Relaxed structures from a DFT study of these cases:
- Ca3Sn2O7 (Cmc21)
- Ruddlesden-Popper Ca3Sn2O7; stress-free
- perovskite CaSnO3; stress-free
- rock-salt CaO; stress-free

They can include metastable forms, forms that only their symmetry keeps from distorting, and reference structures, such as a clean host or a free molecule. Many lattices were held, and may come from another functional. Learned potentials proposed many of the starting structures, and made any amorphous part.

A crystal, started in the Ruddlesden–Popper n = 2 structure (Ca3Sn2O7), relaxed in PBEsol with the lattice free:
{"group": "Cmc2_1", "cell": {"a": 19.569, "b": 5.554, "c": 5.727}, "sites": [["Ca", "4a", 0, 0.2348, 0.4396], ["Ca", "8b", 0.192, 0.2414, 0.5558], ["O", "4a", 0, 0.3596, 0.039], ["O", "8b", 0.0776, 0.0539, 0.6949], ["O", "8b", 0.123, 0.4472, 0.2945], ["O", "8b", 0.2009, 0.1558, 0.9572], ["Sn", "8b", 0.1006, 0.2513, 0.9965]]}

A crystal, started in the Ruddlesden–Popper n = 2 structure (Ca3Sn2O7), relaxed in r2SCAN+rVV10 with the lattice free:
{"group": "Cmc2_1", "cell": {"a": 19.611, "b": 5.542, "c": 5.707}, "sites": [["Ca", "4a", 0, 0.2362, 0.4408], ["Ca", "8b", 0.1917, 0.2423, 0.5538], ["O", "4a", 0, 0.3553, 0.0352], ["O", "8b", 0.0781, 0.0529, 0.6959], ["O", "8b", 0.1214, 0.4476, 0.2944], ["O", "8b", 0.2005, 0.1593, 0.9597], ["Sn", "8b", 0.1003, 0.2511, 0.9964]]}

A crystal, started in the Ruddlesden–Popper n = 2 structure (Ca3Sn2O7), relaxed in LDA with the lattice free:
{"group": "Cmc2_1", "cell": {"a": 19.367, "b": 5.488, "c": 5.674}, "sites": [["Ca", "4a", 0, 0.2339, 0.4378], ["Ca", "8b", 0.1922, 0.2426, 0.5571], ["O", "4a", 0, 0.3613, 0.0394], ["O", "8b", 0.0772, 0.0545, 0.6945], ["O", "8b", 0.1233, 0.4464, 0.2949], ["O", "8b", 0.2011, 0.1543, 0.9566], ["Sn", "8b", 0.1006, 0.2513, 0.9963]]}
